Relaxed surfaces of In6TeO12 (R-3)

Miller indices refer to the conventional cell with roughly a = 9.5 Å, c = 9.0 Å. A slab's termination, or an adsorbate's site, needn't be the most stable one. Unless it was free, the lattice is the bulk crystal's, which may come from another functional.

A (0001) slab (24 In, 48 O and 4 Te atoms), relaxed in r2SCAN:
76
Lattice="9.4793 0 0 4.7397 8.2093 0 0 0 25.4445" pbc="T T F"
O 1.662 0.345 7.282
O 8.349 1.267 7.282
O 4.208 6.597 7.282
O 10.619 3.89 7.601
O 7.539 5.278 7.601
O 10.28 7.251 7.601
In 8.642 3.41 8.055
In 11.685 5.779 8.055
In 8.112 7.23 8.055
Te 0 0 8.206
In 6.216 0.872 8.414
In 2.387 2.39 8.414
In 5.616 4.947 8.414
O 3.952 1 8.655
O 6.637 2.922 8.655
O 3.63 4.287 8.655
O 9.989 1.559 9.318
O 5.835 6.989 9.318
O 12.614 7.871 9.318
O 8.79 3.995 10.196
O 11.104 5.614 10.196
O 8.544 6.809 10.196
O 5.895 1.088 10.622
O 2.734 2.56 10.622
O 5.59 4.561 10.622
In 3.886 0.719 10.979
In 6.914 3.006 10.979
In 3.419 4.484 10.979
Te 9.479 5.473 11.248
In 10.312 2.061 11.441
In 6.109 6.458 11.441
In 12.018 7.9 11.441
O 1.992 0.204 11.782
O 8.306 1.623 11.782
O 3.92 6.382 11.782
O 10.431 4.161 12.297
O 7.868 5.304 12.297
O 10.139 6.953 12.297
O 4.08 1.256 13.148
O 6.351 2.905 13.148
O 3.788 4.048 13.148
O 10.299 1.827 13.662
O 5.913 6.586 13.662
O 12.227 8.005 13.662
In 2.201 0.31 14.004
In 8.11 1.752 14.004
In 3.907 6.148 14.004
Te 4.74 2.736 14.196
In 10.8 3.725 14.466
In 7.305 5.203 14.466
In 10.333 7.491 14.466
O 8.629 3.648 14.823
O 11.485 5.649 14.823
O 8.324 7.121 14.823
O 5.675 1.4 15.249
O 3.115 2.595 15.249
O 5.429 4.214 15.249
O 1.605 0.338 16.127
O 8.384 1.221 16.127
O 4.23 6.65 16.127
O 10.589 3.922 16.789
O 7.582 5.287 16.789
O 10.267 7.209 16.789
In 8.603 3.262 17.031
In 11.832 5.819 17.031
In 8.003 7.337 17.031
Te 0 0 17.238
In 6.107 0.98 17.39
In 2.534 2.43 17.39
In 5.577 4.799 17.39
O 3.939 0.958 17.844
O 6.68 2.932 17.844
O 3.6 4.319 17.844
O 10.011 1.612 18.162
O 5.87 6.943 18.162
O 12.557 7.864 18.162
